Relaxed structures from a DFT study of an adlayer of C6H6 on Al-terminated Al3Ti(110)

They can include metastable forms and reference structures, such as a clean host or a free molecule. Learned potentials proposed many of the starting structures, and made any amorphous part.

A slab (Al88C12H12Ti24), relaxed in rev-vdW-DF2 with the first 64 atoms held:
136
Lattice="13.8447 0 0 -3.1364 13.4847 0 0 0 27.5" pbc="T T F"
Al 2.4 0.843 6
Al 9.322 0.843 6
Al 0.277 2.528 6
Al 7.2 2.528 6
Al 5.077 4.214 6
Al 11.999 4.214 6
Al 2.954 5.9 6
Al 9.877 5.9 6
Al 0.832 7.585 6
Al 7.754 7.585 6
Al -1.291 9.271 6
Al 5.631 9.271 6
Al 3.509 10.956 6
Al 10.431 10.956 6
Al 1.386 12.642 6
Al 8.309 12.642 6
Al 0 0 7.355
Ti 6.922 0 7.355
Al 4.8 1.686 7.355
Ti 11.722 1.686 7.355
Ti 2.677 3.371 7.355
Al 9.599 3.371 7.355
Al 0.554 5.057 7.355
Ti 7.477 5.057 7.355
Ti -1.568 6.742 7.355
Al 5.354 6.742 7.355
Ti 3.232 8.428 7.355
Al 10.154 8.428 7.355
Al 1.109 10.114 7.355
Ti 8.031 10.114 7.355
Ti -1.014 11.799 7.355
Al 5.909 11.799 7.355
Al 2.4 0.843 8.71
Al 9.322 0.843 8.71
Al 0.277 2.528 8.71
Al 7.2 2.528 8.71
Al 5.077 4.214 8.71
Al 11.999 4.214 8.71
Al 2.954 5.9 8.71
Al 9.877 5.9 8.71
Al 0.832 7.585 8.71
Al 7.754 7.585 8.71
Al -1.291 9.271 8.71
Al 5.631 9.271 8.71
Al 3.509 10.956 8.71
Al 10.431 10.956 8.71
Al 1.386 12.642 8.71
Al 8.309 12.642 8.71
Ti 0 0 10.066
Al 6.922 0 10.066
Ti 4.8 1.686 10.066
Al 11.722 1.686 10.066
Al 2.677 3.371 10.066
Ti 9.599 3.371 10.066
Ti 0.554 5.057 10.066
Al 7.477 5.057 10.066
Al -1.568 6.742 10.066
Ti 5.354 6.742 10.066
Al 3.232 8.428 10.066
Ti 10.154 8.428 10.066
Ti 1.109 10.114 10.066
Al 8.031 10.114 10.066
Al -1.014 11.799 10.066
Ti 5.909 11.799 10.066
Al 2.401 0.843 11.406
Al 9.322 0.842 11.405
Al 0.276 2.529 11.405
Al 7.198 2.529 11.406
Al 5.075 4.214 11.414
Al 11.998 4.214 11.414
Al 2.953 5.899 11.417
Al 9.875 5.9 11.417
Al 0.831 7.584 11.416
Al 7.754 7.585 11.415
Al -1.291 9.271 11.415
Al 5.632 9.272 11.416
Al 3.509 10.957 11.417
Al 10.432 10.957 11.417
Al 1.387 12.642 11.414
Al 8.309 12.642 11.414
Ti 6.927 0.006 12.782
Ti 11.722 1.686 12.771
Ti 2.671 3.365 12.782
Ti 7.473 5.057 12.778
Ti -1.569 6.742 12.785
Ti 3.231 8.428 12.783
Ti 8.031 10.114 12.785
Ti -1.011 11.799 12.778
Al 0.004 0.003 12.965
Al 4.799 1.685 12.978
Al 9.594 3.369 12.964
Al 0.552 5.056 12.971
Al 5.352 6.744 12.961
Al 10.153 8.428 12.965
Al 1.11 10.112 12.96
Al 5.909 11.801 12.972
Al 2.4 0.84 14.062
Al 9.328 0.844 14.06
Al 0.27 2.528 14.059
Al 7.198 2.533 14.062
Al 5.073 4.22 14.055
Al 11.991 4.211 14.056
Al 2.952 5.898 14.065
Al 9.872 5.899 14.066
Al 0.832 7.586 14.066
Al 7.751 7.583 14.063
Al -1.29 9.274 14.063
Al 5.63 9.27 14.066
Al 3.509 10.958 14.064
Al 10.434 10.957 14.066
Al 1.388 12.636 14.056
Al 8.315 12.645 14.055
H 13.162 0.463 16.988
H 9.64 3.582 16.995
H -1.612 12.8 17.013
C 1.472 0.402 17.115
C 0.233 1.046 17.105
H 10.661 1.312 17.082
C 9.576 1.424 17.142
C 9.005 2.699 17.102
H 7.169 3.836 17.135
C 2.647 1.152 17.248
C 0.171 2.439 17.219
C 7.617 2.841 17.171
H 13.048 2.945 17.216
C 8.761 0.292 17.266
C 7.375 0.436 17.349
H 3.613 0.642 17.261
C 6.803 1.708 17.296
H 5.719 1.824 17.345
H 6.074 12.782 17.293
C 2.583 2.542 17.372
C 1.346 3.187 17.354
H 1.294 4.274 17.434
H 3.603 13.037 17.432
H 3.5 3.128 17.465

A slab (Al88C12H12Ti24), relaxed in rev-vdW-DF2 with the first 64 atoms held:
136
Lattice="13.8447 0 0 -3.1364 13.4847 0 0 0 27.5" pbc="T T F"
Al 2.4 0.843 6
Al 9.322 0.843 6
Al 0.277 2.528 6
Al 7.2 2.528 6
Al 5.077 4.214 6
Al 11.999 4.214 6
Al 2.954 5.9 6
Al 9.877 5.9 6
Al 0.832 7.585 6
Al 7.754 7.585 6
Al -1.291 9.271 6
Al 5.631 9.271 6
Al 3.509 10.956 6
Al 10.431 10.956 6
Al 1.386 12.642 6
Al 8.309 12.642 6
Al 0 0 7.355
Ti 6.922 0 7.355
Al 4.8 1.686 7.355
Ti 11.722 1.686 7.355
Ti 2.677 3.371 7.355
Al 9.599 3.371 7.355
Al 0.554 5.057 7.355
Ti 7.477 5.057 7.355
Ti -1.568 6.742 7.355
Al 5.354 6.742 7.355
Ti 3.232 8.428 7.355
Al 10.154 8.428 7.355
Al 1.109 10.114 7.355
Ti 8.031 10.114 7.355
Ti -1.014 11.799 7.355
Al 5.909 11.799 7.355
Al 2.4 0.843 8.71
Al 9.322 0.843 8.71
Al 0.277 2.528 8.71
Al 7.2 2.528 8.71
Al 5.077 4.214 8.71
Al 11.999 4.214 8.71
Al 2.954 5.9 8.71
Al 9.877 5.9 8.71
Al 0.832 7.585 8.71
Al 7.754 7.585 8.71
Al -1.291 9.271 8.71
Al 5.631 9.271 8.71
Al 3.509 10.956 8.71
Al 10.431 10.956 8.71
Al 1.386 12.642 8.71
Al 8.309 12.642 8.71
Ti 0 0 10.066
Al 6.922 0 10.066
Ti 4.8 1.686 10.066
Al 11.722 1.686 10.066
Al 2.677 3.371 10.066
Ti 9.599 3.371 10.066
Ti 0.554 5.057 10.066
Al 7.477 5.057 10.066
Al -1.568 6.742 10.066
Ti 5.354 6.742 10.066
Al 3.232 8.428 10.066
Ti 10.154 8.428 10.066
Ti 1.109 10.114 10.066
Al 8.031 10.114 10.066
Al -1.014 11.799 10.066
Ti 5.909 11.799 10.066
Al 2.4 0.842 11.415
Al 9.323 0.843 11.417
Al 0.279 2.529 11.418
Al 7.2 2.528 11.416
Al 5.078 4.214 11.415
Al 12 4.214 11.412
Al 2.956 5.899 11.406
Al 9.877 5.899 11.404
Al 0.831 7.586 11.405
Al 7.753 7.585 11.407
Al -1.292 9.27 11.413
Al 5.631 9.271 11.416
Al 3.508 10.956 11.417
Al 10.43 10.956 11.418
Al 1.386 12.641 11.417
Al 8.309 12.642 11.415
Ti 6.923 -0.001 12.783
Ti 11.723 1.685 12.785
Ti 2.68 3.372 12.78
Ti 7.483 5.062 12.781
Ti -1.568 6.742 12.772
Ti 3.226 8.422 12.781
Ti 8.029 10.112 12.78
Ti -1.014 11.798 12.785
Al 0 -0.001 12.965
Al 4.801 1.683 12.961
Al 9.601 3.371 12.971
Al 0.56 5.061 12.966
Al 5.355 6.742 12.976
Al 10.149 8.423 12.967
Al 1.108 10.113 12.971
Al 5.908 11.8 12.961
Al 2.402 0.845 14.064
Al 9.322 0.841 14.066
Al 0.281 2.528 14.067
Al 7.201 2.529 14.063
Al 5.079 4.208 14.056
Al 12.008 4.216 14.052
Al 2.957 5.899 14.062
Al 9.883 5.896 14.058
Al 0.827 7.587 14.059
Al 7.752 7.583 14.062
Al -1.298 9.267 14.053
Al 5.63 9.275 14.058
Al 3.509 10.954 14.064
Al 10.428 10.955 14.067
Al 1.387 12.642 14.066
Al 8.307 12.639 14.064
H -0.131 5.788 17.03
H 10.764 7.79 17.034
H 2.024 4.541 17.077
C 0.812 6.33 17.128
C 9.86 7.186 17.13
H 8.528 8.889 17.1
H 10.933 5.309 17.184
C 2.021 5.63 17.151
C 9.954 5.792 17.199
C 0.813 7.727 17.212
C 8.605 7.801 17.161
H -0.131 8.275 17.203
C 8.797 5.013 17.309
C 7.546 5.628 17.345
H 4.173 5.78 17.284
C 3.229 6.329 17.263
C 7.449 7.019 17.268
H 6.469 7.501 17.293
C 2.021 8.423 17.326
H 8.875 3.925 17.355
H 6.643 5.018 17.418
C 3.227 7.724 17.353
H 4.169 8.27 17.431
H 2.019 9.514 17.383

A slab (Al88C18H18Ti24), relaxed in rev-vdW-DF2 with the first 64 atoms held:
148
Lattice="13.8447 0 0 -3.1364 13.4847 0 0 0 27.5" pbc="T T F"
Al 2.4 0.843 6
Al 9.322 0.843 6
Al 0.277 2.528 6
Al 7.2 2.528 6
Al 5.077 4.214 6
Al 11.999 4.214 6
Al 2.954 5.9 6
Al 9.877 5.9 6
Al 0.832 7.585 6
Al 7.754 7.585 6
Al -1.291 9.271 6
Al 5.631 9.271 6
Al 3.509 10.956 6
Al 10.431 10.956 6
Al 1.386 12.642 6
Al 8.309 12.642 6
Al 0 0 7.355
Ti 6.922 0 7.355
Al 4.8 1.686 7.355
Ti 11.722 1.686 7.355
Ti 2.677 3.371 7.355
Al 9.599 3.371 7.355
Al 0.554 5.057 7.355
Ti 7.477 5.057 7.355
Ti -1.568 6.742 7.355
Al 5.354 6.742 7.355
Ti 3.232 8.428 7.355
Al 10.154 8.428 7.355
Al 1.109 10.114 7.355
Ti 8.031 10.114 7.355
Ti -1.014 11.799 7.355
Al 5.909 11.799 7.355
Al 2.4 0.843 8.71
Al 9.322 0.843 8.71
Al 0.277 2.528 8.71
Al 7.2 2.528 8.71
Al 5.077 4.214 8.71
Al 11.999 4.214 8.71
Al 2.954 5.9 8.71
Al 9.877 5.9 8.71
Al 0.832 7.585 8.71
Al 7.754 7.585 8.71
Al -1.291 9.271 8.71
Al 5.631 9.271 8.71
Al 3.509 10.956 8.71
Al 10.431 10.956 8.71
Al 1.386 12.642 8.71
Al 8.309 12.642 8.71
Ti 0 0 10.066
Al 6.922 0 10.066
Ti 4.8 1.686 10.066
Al 11.722 1.686 10.066
Al 2.677 3.371 10.066
Ti 9.599 3.371 10.066
Ti 0.554 5.057 10.066
Al 7.477 5.057 10.066
Al -1.568 6.742 10.066
Ti 5.354 6.742 10.066
Al 3.232 8.428 10.066
Ti 10.154 8.428 10.066
Ti 1.109 10.114 10.066
Al 8.031 10.114 10.066
Al -1.014 11.799 10.066
Ti 5.909 11.799 10.066
Al 2.399 0.843 11.404
Al 9.322 0.844 11.417
Al 0.278 2.529 11.414
Al 7.2 2.528 11.42
Al 5.077 4.214 11.418
Al 11.999 4.215 11.415
Al 2.956 5.9 11.408
Al 9.877 5.899 11.405
Al 0.831 7.587 11.407
Al 7.753 7.585 11.406
Al -1.292 9.271 11.418
Al 5.631 9.271 11.415
Al 3.509 10.956 11.416
Al 10.43 10.957 11.42
Al 1.386 12.641 11.407
Al 8.309 12.643 11.418
Ti 11.722 1.686 12.787
Ti 2.677 3.371 12.773
Ti 7.482 5.062 12.783
Ti -1.569 6.743 12.774
Ti 3.227 8.423 12.785
Ti 8.029 10.113 12.78
Ti -1.009 11.805 12.783
Ti 3.786 13.483 12.78
Al 0 0 12.972
Al 4.799 1.683 12.966
Al 9.6 3.371 12.971
Al 0.558 5.062 12.961
Al 5.354 6.741 12.977
Al 10.15 8.426 12.966
Al 1.107 10.113 12.978
Al 5.91 11.801 12.958
Al 2.399 0.848 14.058
Al 9.318 0.841 14.068
Al 0.28 2.536 14.054
Al 7.2 2.528 14.069
Al 5.077 4.208 14.063
Al 12.005 4.22 14.057
Al 2.955 5.893 14.062
Al 9.881 5.9 14.058
Al 0.826 7.584 14.06
Al 7.752 7.587 14.059
Al -1.298 9.27 14.061
Al 5.63 9.275 14.057
Al 3.512 10.956 14.059
Al 10.431 10.956 14.069
Al 1.389 12.642 14.06
Al 8.306 12.638 14.068
H 5.196 1.554 16.989
H 2.851 2.389 16.981
H 1.317 4.46 17.05
H -0.444 6.212 17.014
H 11.046 7.334 17.029
H 9.18 8.985 17.031
C 4.366 0.855 17.113
C 3.049 1.321 17.102
C 10.014 6.992 17.136
C 8.969 7.919 17.138
C 1.984 0.421 17.24
H 0.955 0.787 17.229
C 1.591 5.51 17.178
C 0.601 6.494 17.157
C 1.481 12.971 17.249
H 10.551 4.899 17.253
C 9.735 5.625 17.252
C 2.932 5.873 17.341
C 7.647 7.477 17.257
C 0.952 7.841 17.302
H 6.831 8.204 17.261
H 0.175 8.609 17.285
H 2.51 12.606 17.254
H 3.706 5.102 17.358
C 8.414 5.186 17.376
C 7.371 6.111 17.378
C 0.416 12.074 17.389
C -0.898 12.541 17.388
H 8.2 4.118 17.455
H 6.337 5.768 17.459
C 3.28 7.219 17.491
C 2.291 8.202 17.472
H 0.615 11.005 17.489
H -1.729 11.838 17.481
H 4.328 7.5 17.613
H 2.568 9.254 17.574

A slab (Al88C18H18Ti24), relaxed in rev-vdW-DF2 with the first 64 atoms held:
148
Lattice="13.8447 0 0 -3.1364 13.4847 0 0 0 27.5" pbc="T T F"
Al 2.4 0.843 6
Al 9.322 0.843 6
Al 0.277 2.528 6
Al 7.2 2.528 6
Al 5.077 4.214 6
Al 11.999 4.214 6
Al 2.954 5.9 6
Al 9.877 5.9 6
Al 0.832 7.585 6
Al 7.754 7.585 6
Al -1.291 9.271 6
Al 5.631 9.271 6
Al 3.509 10.956 6
Al 10.431 10.956 6
Al 1.386 12.642 6
Al 8.309 12.642 6
Al 0 0 7.355
Ti 6.922 0 7.355
Al 4.8 1.686 7.355
Ti 11.722 1.686 7.355
Ti 2.677 3.371 7.355
Al 9.599 3.371 7.355
Al 0.554 5.057 7.355
Ti 7.477 5.057 7.355
Ti -1.568 6.742 7.355
Al 5.354 6.742 7.355
Ti 3.232 8.428 7.355
Al 10.154 8.428 7.355
Al 1.109 10.114 7.355
Ti 8.031 10.114 7.355
Ti -1.014 11.799 7.355
Al 5.909 11.799 7.355
Al 2.4 0.843 8.71
Al 9.322 0.843 8.71
Al 0.277 2.528 8.71
Al 7.2 2.528 8.71
Al 5.077 4.214 8.71
Al 11.999 4.214 8.71
Al 2.954 5.9 8.71
Al 9.877 5.9 8.71
Al 0.832 7.585 8.71
Al 7.754 7.585 8.71
Al -1.291 9.271 8.71
Al 5.631 9.271 8.71
Al 3.509 10.956 8.71
Al 10.431 10.956 8.71
Al 1.386 12.642 8.71
Al 8.309 12.642 8.71
Ti 0 0 10.066
Al 6.922 0 10.066
Ti 4.8 1.686 10.066
Al 11.722 1.686 10.066
Al 2.677 3.371 10.066
Ti 9.599 3.371 10.066
Ti 0.554 5.057 10.066
Al 7.477 5.057 10.066
Al -1.568 6.742 10.066
Ti 5.354 6.742 10.066
Al 3.232 8.428 10.066
Ti 10.154 8.428 10.066
Ti 1.109 10.114 10.066
Al 8.031 10.114 10.066
Al -1.014 11.799 10.066
Ti 5.909 11.799 10.066
Al 2.399 0.843 11.405
Al 9.322 0.844 11.417
Al 0.278 2.529 11.415
Al 7.2 2.528 11.42
Al 5.077 4.213 11.418
Al 12 4.215 11.414
Al 2.956 5.9 11.408
Al 9.877 5.899 11.405
Al 0.831 7.587 11.409
Al 7.753 7.585 11.405
Al -1.292 9.271 11.418
Al 5.631 9.271 11.415
Al 3.509 10.956 11.414
Al 10.431 10.956 11.42
Al 1.386 12.641 11.405
Al 8.309 12.642 11.418
Ti 11.722 1.686 12.787
Ti 2.678 3.371 12.774
Ti 7.482 5.062 12.782
Ti -1.569 6.743 12.774
Ti 3.227 8.423 12.786
Ti 8.029 10.113 12.779
Ti -1.01 11.805 12.782
Ti 3.785 13.482 12.779
Al -0.001 -0.001 12.971
Al 4.799 1.682 12.967
Al 9.599 3.371 12.971
Al 0.558 5.062 12.961
Al 5.354 6.741 12.979
Al 10.151 8.427 12.967
Al 1.107 10.113 12.977
Al 5.91 11.801 12.957
Al 2.398 0.847 14.057
Al 9.318 0.84 14.068
Al 0.28 2.535 14.057
Al 7.199 2.528 14.069
Al 5.077 4.207 14.062
Al 12.004 4.218 14.056
Al 2.954 5.894 14.062
Al 9.882 5.9 14.058
Al 0.825 7.584 14.063
Al 7.754 7.588 14.059
Al -1.297 9.27 14.063
Al 5.63 9.275 14.057
Al 3.513 10.957 14.056
Al 10.431 10.956 14.069
Al 1.388 12.641 14.058
Al 8.306 12.637 14.068
H 5.672 0.559 17.032
H 2.128 4.252 16.972
H -0.122 5.307 16.954
H 10.353 8.43 17.036
C 4.639 0.219 17.13
H 3.81 2.213 17.067
C 2.029 5.325 17.148
C 0.765 5.918 17.141
C 9.624 7.622 17.134
H 7.921 8.95 17.094
C 3.593 1.145 17.15
H 11.121 6.064 17.181
C 10.053 6.293 17.204
C 8.258 7.913 17.157
H 2.041 11.613 17.204
C 1.221 12.335 17.218
C 2.27 0.702 17.257
H 1.452 1.426 17.277
C 9.118 5.257 17.311
C 7.754 5.55 17.346
C 7.324 6.875 17.264
H 6.256 7.106 17.272
C 0.64 7.295 17.343
H -0.349 7.759 17.334
C -0.101 11.895 17.33
C -1.144 12.819 17.348
H 9.455 4.219 17.356
H 7.025 4.74 17.413
H 4.155 5.642 17.369
C 3.168 6.109 17.365
H -0.319 10.826 17.384
H -2.179 12.478 17.418
C 3.041 7.484 17.576
C 1.779 8.077 17.564
H 3.929 8.098 17.739
H 1.68 9.153 17.721

A slab (Al88C18H18Ti24), relaxed in rev-vdW-DF2 with the first 64 atoms held:
148
Lattice="13.8447 0 0 -3.1364 13.4847 0 0 0 27.5" pbc="T T F"
Al 2.4 0.843 6
Al 9.322 0.843 6
Al 0.277 2.528 6
Al 7.2 2.528 6
Al 5.077 4.214 6
Al 11.999 4.214 6
Al 2.954 5.9 6
Al 9.877 5.9 6
Al 0.832 7.585 6
Al 7.754 7.585 6
Al -1.291 9.271 6
Al 5.631 9.271 6
Al 3.509 10.956 6
Al 10.431 10.956 6
Al 1.386 12.642 6
Al 8.309 12.642 6
Al 0 0 7.355
Ti 6.922 0 7.355
Al 4.8 1.686 7.355
Ti 11.722 1.686 7.355
Ti 2.677 3.371 7.355
Al 9.599 3.371 7.355
Al 0.554 5.057 7.355
Ti 7.477 5.057 7.355
Ti -1.568 6.742 7.355
Al 5.354 6.742 7.355
Ti 3.232 8.428 7.355
Al 10.154 8.428 7.355
Al 1.109 10.114 7.355
Ti 8.031 10.114 7.355
Ti -1.014 11.799 7.355
Al 5.909 11.799 7.355
Al 2.4 0.843 8.71
Al 9.322 0.843 8.71
Al 0.277 2.528 8.71
Al 7.2 2.528 8.71
Al 5.077 4.214 8.71
Al 11.999 4.214 8.71
Al 2.954 5.9 8.71
Al 9.877 5.9 8.71
Al 0.832 7.585 8.71
Al 7.754 7.585 8.71
Al -1.291 9.271 8.71
Al 5.631 9.271 8.71
Al 3.509 10.956 8.71
Al 10.431 10.956 8.71
Al 1.386 12.642 8.71
Al 8.309 12.642 8.71
Ti 0 0 10.066
Al 6.922 0 10.066
Ti 4.8 1.686 10.066
Al 11.722 1.686 10.066
Al 2.677 3.371 10.066
Ti 9.599 3.371 10.066
Ti 0.554 5.057 10.066
Al 7.477 5.057 10.066
Al -1.568 6.742 10.066
Ti 5.354 6.742 10.066
Al 3.232 8.428 10.066
Ti 10.154 8.428 10.066
Ti 1.109 10.114 10.066
Al 8.031 10.114 10.066
Al -1.014 11.799 10.066
Ti 5.909 11.799 10.066
Al 2.4 0.843 11.406
Al 9.322 0.842 11.417
Al 0.277 2.53 11.404
Al 7.198 2.528 11.417
Al 5.077 4.214 11.42
Al 11.999 4.215 11.414
Al 2.955 5.899 11.419
Al 9.877 5.9 11.415
Al 0.832 7.584 11.411
Al 7.755 7.585 11.407
Al -1.292 9.27 11.407
Al 5.631 9.271 11.405
Al 3.508 10.956 11.414
Al 10.431 10.957 11.418
Al 1.385 12.642 11.415
Al 8.308 12.643 11.42
Ti 6.922 0 12.786
Ti 11.723 1.689 12.779
Ti 2.673 3.365 12.781
Ti 7.479 5.058 12.779
Ti -1.564 6.747 12.786
Ti 3.232 8.428 12.774
Ti 8.027 10.108 12.784
Ti -1.015 11.8 12.774
Al 0.001 0.004 12.968
Al 4.8 1.686 12.97
Al 9.598 3.37 12.958
Al 0.557 5.057 12.977
Al 5.357 6.744 12.966
Al 10.154 8.429 12.979
Al 1.104 10.109 12.961
Al 5.909 11.799 12.972
Al 2.402 0.839 14.058
Al 9.326 0.846 14.068
Al 0.277 2.529 14.059
Al 7.201 2.533 14.068
Al 5.077 4.214 14.068
Al 11.995 4.213 14.055
Al 2.96 5.901 14.063
Al 9.878 5.896 14.058
Al 0.839 7.586 14.065
Al 7.755 7.582 14.06
Al -1.29 9.276 14.062
Al 5.626 9.27 14.058
Al 3.503 10.953 14.055
Al 10.43 10.963 14.061
Al 1.383 12.636 14.058
Al 8.309 12.643 14.07
H -0.253 10.996 16.891
H 12.932 1.357 17.034
H 5.577 6.35 16.989
H 4.247 8.455 17.018
H 1.898 9.751 16.961
C 0.142 1.624 17.131
C 6.077 7.313 17.116
C 5.333 8.495 17.126
C -0.249 9.926 17.112
H -2.31 13.06 17.115
C 1.118 0.626 17.179
C 0.52 2.971 17.198
H -0.246 3.75 17.159
H 8.051 6.442 17.223
C 7.47 7.367 17.235
C 0.958 9.226 17.151
H 3.233 0.196 17.328
C 2.468 0.975 17.287
C 1.869 3.318 17.313
H 2.161 4.37 17.35
C -1.455 9.252 17.335
C 5.978 9.729 17.269
H 11.447 9.804 17.302
H 5.395 10.653 17.273
C 2.843 2.321 17.355
H 3.899 2.589 17.427
H 1.903 7.303 17.437
C 0.958 7.852 17.408
C 8.113 8.601 17.379
C 7.368 9.781 17.399
H 9.201 8.64 17.463
H 7.871 10.745 17.496
C -0.247 7.181 17.636
C -1.454 7.88 17.599
H -0.244 6.108 17.837
H 11.45 7.352 17.765

A slab (Al88C18H18Ti24), relaxed in rev-vdW-DF2 with the first 64 atoms held:
148
Lattice="13.8447 0 0 -3.1364 13.4847 0 0 0 27.5" pbc="T T F"
Al 2.4 0.843 6
Al 9.322 0.843 6
Al 0.277 2.528 6
Al 7.2 2.528 6
Al 5.077 4.214 6
Al 11.999 4.214 6
Al 2.954 5.9 6
Al 9.877 5.9 6
Al 0.832 7.585 6
Al 7.754 7.585 6
Al -1.291 9.271 6
Al 5.631 9.271 6
Al 3.509 10.956 6
Al 10.431 10.956 6
Al 1.386 12.642 6
Al 8.309 12.642 6
Al 0 0 7.355
Ti 6.922 0 7.355
Al 4.8 1.686 7.355
Ti 11.722 1.686 7.355
Ti 2.677 3.371 7.355
Al 9.599 3.371 7.355
Al 0.554 5.057 7.355
Ti 7.477 5.057 7.355
Ti -1.568 6.742 7.355
Al 5.354 6.742 7.355
Ti 3.232 8.428 7.355
Al 10.154 8.428 7.355
Al 1.109 10.114 7.355
Ti 8.031 10.114 7.355
Ti -1.014 11.799 7.355
Al 5.909 11.799 7.355
Al 2.4 0.843 8.71
Al 9.322 0.843 8.71
Al 0.277 2.528 8.71
Al 7.2 2.528 8.71
Al 5.077 4.214 8.71
Al 11.999 4.214 8.71
Al 2.954 5.9 8.71
Al 9.877 5.9 8.71
Al 0.832 7.585 8.71
Al 7.754 7.585 8.71
Al -1.291 9.271 8.71
Al 5.631 9.271 8.71
Al 3.509 10.956 8.71
Al 10.431 10.956 8.71
Al 1.386 12.642 8.71
Al 8.309 12.642 8.71
Ti 0 0 10.066
Al 6.922 0 10.066
Ti 4.8 1.686 10.066
Al 11.722 1.686 10.066
Al 2.677 3.371 10.066
Ti 9.599 3.371 10.066
Ti 0.554 5.057 10.066
Al 7.477 5.057 10.066
Al -1.568 6.742 10.066
Ti 5.354 6.742 10.066
Al 3.232 8.428 10.066
Ti 10.154 8.428 10.066
Ti 1.109 10.114 10.066
Al 8.031 10.114 10.066
Al -1.014 11.799 10.066
Ti 5.909 11.799 10.066
Al 2.399 0.843 11.404
Al 9.322 0.844 11.418
Al 0.278 2.529 11.415
Al 7.2 2.528 11.42
Al 5.077 4.213 11.418
Al 12 4.215 11.414
Al 2.956 5.9 11.407
Al 9.877 5.899 11.404
Al 0.831 7.587 11.408
Al 7.753 7.585 11.405
Al -1.292 9.271 11.418
Al 5.631 9.27 11.415
Al 3.508 10.956 11.415
Al 10.43 10.956 11.42
Al 1.386 12.641 11.404
Al 8.309 12.642 11.418
Ti 11.722 1.686 12.787
Ti 2.678 3.37 12.774
Ti 7.481 5.063 12.783
Ti -1.569 6.742 12.773
Ti 3.227 8.422 12.785
Ti 8.029 10.113 12.779
Ti -1.01 11.805 12.781
Ti 3.785 13.482 12.78
Al -0.001 -0.001 12.97
Al 4.799 1.681 12.967
Al 9.599 3.371 12.972
Al 0.558 5.061 12.96
Al 5.353 6.74 12.978
Al 10.15 8.426 12.966
Al 1.107 10.112 12.977
Al 5.91 11.801 12.958
Al 2.398 0.846 14.056
Al 9.318 0.84 14.068
Al 0.281 2.535 14.056
Al 7.199 2.528 14.069
Al 5.077 4.207 14.061
Al 12.005 4.218 14.055
Al 2.954 5.893 14.061
Al 9.881 5.9 14.057
Al 0.824 7.583 14.062
Al 7.753 7.588 14.058
Al -1.298 9.269 14.062
Al 5.63 9.274 14.057
Al 3.513 10.956 14.056
Al 10.431 10.956 14.068
Al 1.387 12.64 14.057
Al 8.306 12.637 14.068
H 5.584 0.695 17.031
H 1.837 4.258 16.972
H -0.27 5.577 16.996
H 11.208 6.745 17.021
H 9.809 8.804 16.998
C 4.574 0.291 17.124
C 3.472 1.149 17.135
H 3.62 2.228 17.052
C 1.871 5.337 17.139
C 10.123 6.667 17.118
C 9.339 7.824 17.11
C 2.178 0.623 17.235
H 1.316 1.293 17.248
H 10.131 4.506 17.245
C 9.518 5.41 17.242
C 0.689 6.078 17.152
C 7.948 7.722 17.215
H 7.336 8.626 17.208
H 2.107 11.724 17.208
C 1.244 12.392 17.213
H 4.024 5.396 17.309
C 3.101 5.98 17.319
C 7.346 6.465 17.342
C 0.737 7.463 17.341
C -0.049 11.869 17.318
C -1.149 12.726 17.328
H 7.657 4.33 17.441
C 8.13 5.311 17.358
H 6.26 6.389 17.413
H -0.189 8.043 17.351
H -0.198 10.789 17.374
H -2.16 12.32 17.393
C 3.147 7.363 17.515
C 1.966 8.104 17.524
H 4.107 7.866 17.646
H 2.002 9.186 17.666
